Relaxed structures from a DFT study of SiHCl2 adsorbed on Si-terminated tetragonal WSi2(112)

They can include metastable forms and reference structures, such as a clean host or a free molecule. Learned potentials proposed many of the starting structures, and made any amorphous part.

A slab (Cl2HSi61W24), relaxed in rev-vdW-DF2 with the first 48 atoms held:
88
Lattice="12.8777 0 0 -3.2607 9.6582 0 0 0 25" pbc="T T F"
Si 3.079 3.092 6
Si 9.518 3.092 6
Si -0.154 6.311 6
Si 6.285 6.311 6
Si 3.051 9.531 6
Si 9.49 9.531 6
Si 5.51 2.3 6.67
Si 11.949 2.3 6.67
Si 2.276 5.519 6.67
Si 8.715 5.519 6.67
Si -0.957 8.739 6.67
Si 5.482 8.739 6.67
W 1.479 1.485 7.322
W 7.918 1.485 7.322
W 4.685 4.705 7.322
W 11.124 4.705 7.322
W 1.451 7.924 7.322
W 7.89 7.924 7.322
Si 3.887 0.671 7.973
Si 10.326 0.671 7.973
Si 0.654 3.89 7.973
Si 7.093 3.89 7.973
Si 3.86 7.109 7.973
Si 10.299 7.109 7.973
Si 3.085 3.098 8.643
Si 9.524 3.098 8.643
Si -0.148 6.317 8.643
Si 6.29 6.317 8.643
Si 3.057 9.537 8.643
Si 9.496 9.537 8.643
W 5.493 2.283 9.294
W 11.932 2.283 9.294
W 2.26 5.503 9.294
W 8.699 5.503 9.294
W -0.973 8.722 9.294
W 5.465 8.722 9.294
Si 1.462 1.468 9.946
Si 7.901 1.468 9.946
Si 4.668 4.688 9.946
Si 11.107 4.688 9.946
Si 1.435 7.907 9.946
Si 7.874 7.907 9.946
Si 3.893 0.676 10.616
Si 10.332 0.676 10.616
Si 0.66 3.896 10.616
Si 7.099 3.896 10.616
Si 3.866 7.115 10.616
Si 10.304 7.115 10.616
W 3.079 3.091 11.277
W 9.514 3.09 11.272
W -0.156 6.309 11.275
W 6.292 6.306 11.263
W 3.046 9.534 11.268
W 9.49 9.529 11.271
Si 5.502 2.299 11.877
Si 11.938 2.298 11.877
Si 2.273 5.519 11.871
Si 8.706 5.519 11.879
Si -0.961 8.737 11.877
Si 5.484 8.738 11.874
Si 1.465 1.453 12.759
Si 7.901 1.452 12.754
Si 4.668 4.687 12.774
Si 11.107 4.673 12.763
Si 1.444 7.89 12.771
Si 7.874 7.892 12.766
W 3.917 0.704 13.186
W 10.354 0.701 13.185
W 0.676 3.917 13.173
W 7.117 3.919 13.179
W 3.891 7.137 13.151
W 10.33 7.14 13.179
Si 9.521 3.047 13.888
Si 3.066 3.06 13.888
Si -0.136 6.256 13.892
Si 6.283 6.269 13.887
Si 3.056 9.471 13.891
Si 9.496 9.485 13.887
Si -0.714 2.21 14.37
Si 5.707 2.208 14.375
Si 8.912 5.431 14.38
Si -0.75 8.644 14.373
Si 5.622 8.666 14.364
Si 2.476 5.424 14.453
Si 2.514 5.561 16.79
Cl 1.786 7.426 17.347
Cl 4.497 5.419 17.391
H 1.75 4.543 17.565

A slab (Cl2HSi61W24), relaxed in rev-vdW-DF2 with the first 48 atoms held:
88
Lattice="12.8777 0 0 -3.2607 9.6582 0 0 0 25" pbc="T T F"
Si 3.079 3.092 6
Si 9.518 3.092 6
Si -0.154 6.311 6
Si 6.285 6.311 6
Si 3.051 9.531 6
Si 9.49 9.531 6
Si 5.51 2.3 6.67
Si 11.949 2.3 6.67
Si 2.276 5.519 6.67
Si 8.715 5.519 6.67
Si -0.957 8.739 6.67
Si 5.482 8.739 6.67
W 1.479 1.485 7.322
W 7.918 1.485 7.322
W 4.685 4.705 7.322
W 11.124 4.705 7.322
W 1.451 7.924 7.322
W 7.89 7.924 7.322
Si 3.887 0.671 7.973
Si 10.326 0.671 7.973
Si 0.654 3.89 7.973
Si 7.093 3.89 7.973
Si 3.86 7.109 7.973
Si 10.299 7.109 7.973
Si 3.085 3.098 8.643
Si 9.524 3.098 8.643
Si -0.148 6.317 8.643
Si 6.29 6.317 8.643
Si 3.057 9.537 8.643
Si 9.496 9.537 8.643
W 5.493 2.283 9.294
W 11.932 2.283 9.294
W 2.26 5.503 9.294
W 8.699 5.503 9.294
W -0.973 8.722 9.294
W 5.465 8.722 9.294
Si 1.462 1.468 9.946
Si 7.901 1.468 9.946
Si 4.668 4.688 9.946
Si 11.107 4.688 9.946
Si 1.435 7.907 9.946
Si 7.874 7.907 9.946
Si 3.893 0.676 10.616
Si 10.332 0.676 10.616
Si 0.66 3.896 10.616
Si 7.099 3.896 10.616
Si 3.866 7.115 10.616
Si 10.304 7.115 10.616
W 3.078 3.09 11.275
W 9.525 3.086 11.263
W -0.154 6.309 11.271
W 6.279 6.315 11.268
W 3.051 9.53 11.276
W 9.486 9.528 11.272
Si 5.507 2.299 11.871
Si 11.939 2.3 11.879
Si 2.272 5.517 11.877
Si 8.717 5.519 11.874
Si -0.967 8.737 11.877
Si 5.474 8.738 11.877
Si 1.463 1.453 12.763
Si 7.9 1.467 12.775
Si 4.678 4.67 12.771
Si 11.108 4.672 12.765
Si 1.438 7.891 12.758
Si 7.873 7.891 12.755
W 3.909 0.698 13.173
W 10.35 0.699 13.179
W 0.686 3.921 13.18
W 7.124 3.917 13.152
W 3.89 7.143 13.186
W 10.326 7.14 13.185
Si 3.098 3.036 13.893
Si 9.516 3.049 13.887
Si -0.149 6.265 13.887
Si 6.289 6.251 13.892
Si 3.039 9.499 13.888
Si 9.493 9.485 13.889
Si -0.731 2.21 14.379
Si 2.484 5.424 14.373
Si 8.857 5.446 14.364
Si -0.74 8.647 14.37
Si 5.68 8.646 14.374
Si 5.709 2.204 14.453
Si 5.756 2.323 16.79
Cl 7.742 2.167 17.379
Cl 5.038 4.184 17.368
H 4.993 1.299 17.559

A slab (Cl2HSi61W24), relaxed in rev-vdW-DF2 with the first 48 atoms held:
88
Lattice="12.8777 0 0 -3.2607 9.6582 0 0 0 25" pbc="T T F"
Si 3.079 3.092 6
Si 9.518 3.092 6
Si -0.154 6.311 6
Si 6.285 6.311 6
Si 3.051 9.531 6
Si 9.49 9.531 6
Si 5.51 2.3 6.67
Si 11.949 2.3 6.67
Si 2.276 5.519 6.67
Si 8.715 5.519 6.67
Si -0.957 8.739 6.67
Si 5.482 8.739 6.67
W 1.479 1.485 7.322
W 7.918 1.485 7.322
W 4.685 4.705 7.322
W 11.124 4.705 7.322
W 1.451 7.924 7.322
W 7.89 7.924 7.322
Si 3.887 0.671 7.973
Si 10.326 0.671 7.973
Si 0.654 3.89 7.973
Si 7.093 3.89 7.973
Si 3.86 7.109 7.973
Si 10.299 7.109 7.973
Si 3.085 3.098 8.643
Si 9.524 3.098 8.643
Si -0.148 6.317 8.643
Si 6.29 6.317 8.643
Si 3.057 9.537 8.643
Si 9.496 9.537 8.643
W 5.493 2.283 9.294
W 11.932 2.283 9.294
W 2.26 5.503 9.294
W 8.699 5.503 9.294
W -0.973 8.722 9.294
W 5.465 8.722 9.294
Si 1.462 1.468 9.946
Si 7.901 1.468 9.946
Si 4.668 4.688 9.946
Si 11.107 4.688 9.946
Si 1.435 7.907 9.946
Si 7.874 7.907 9.946
Si 3.893 0.676 10.616
Si 10.332 0.676 10.616
Si 0.66 3.896 10.616
Si 7.099 3.896 10.616
Si 3.866 7.115 10.616
Si 10.304 7.115 10.616
W 3.069 3.095 11.267
W 9.517 3.099 11.274
W -0.155 6.313 11.279
W 6.286 6.306 11.274
W 3.059 9.52 11.262
W 9.49 9.525 11.271
Si 5.504 2.289 11.868
Si 11.939 2.305 11.88
Si 2.266 5.517 11.877
Si 8.719 5.517 11.936
Si -0.969 8.735 11.89
Si 5.48 8.734 11.879
Si 1.45 7.918 12.742
Si 7.898 1.445 12.771
Si 1.479 1.452 12.753
Si 4.658 4.667 12.751
Si 11.097 4.69 12.792
Si 7.885 7.883 12.779
W 3.924 0.702 13.15
W 10.359 0.698 13.18
W 0.679 3.923 13.189
W 7.089 3.899 13.15
W 3.886 7.137 13.184
W 10.344 7.163 13.241
Si 3.077 3.027 13.887
Si 9.536 3.033 13.875
Si -0.141 6.284 13.882
Si 6.287 6.269 13.882
Si 3.051 9.492 13.884
Si 9.516 9.489 13.875
Si -0.681 2.172 14.385
Si 5.637 2.248 14.357
Si 2.49 5.415 14.375
Si 5.673 8.664 14.384
Si 8.716 5.234 14.544
Si -0.652 8.634 14.494
Si 9.964 6.737 15.711
H -0.773 8.641 15.998
Cl -1.529 5.797 16.962
Cl 8.899 8.03 16.953
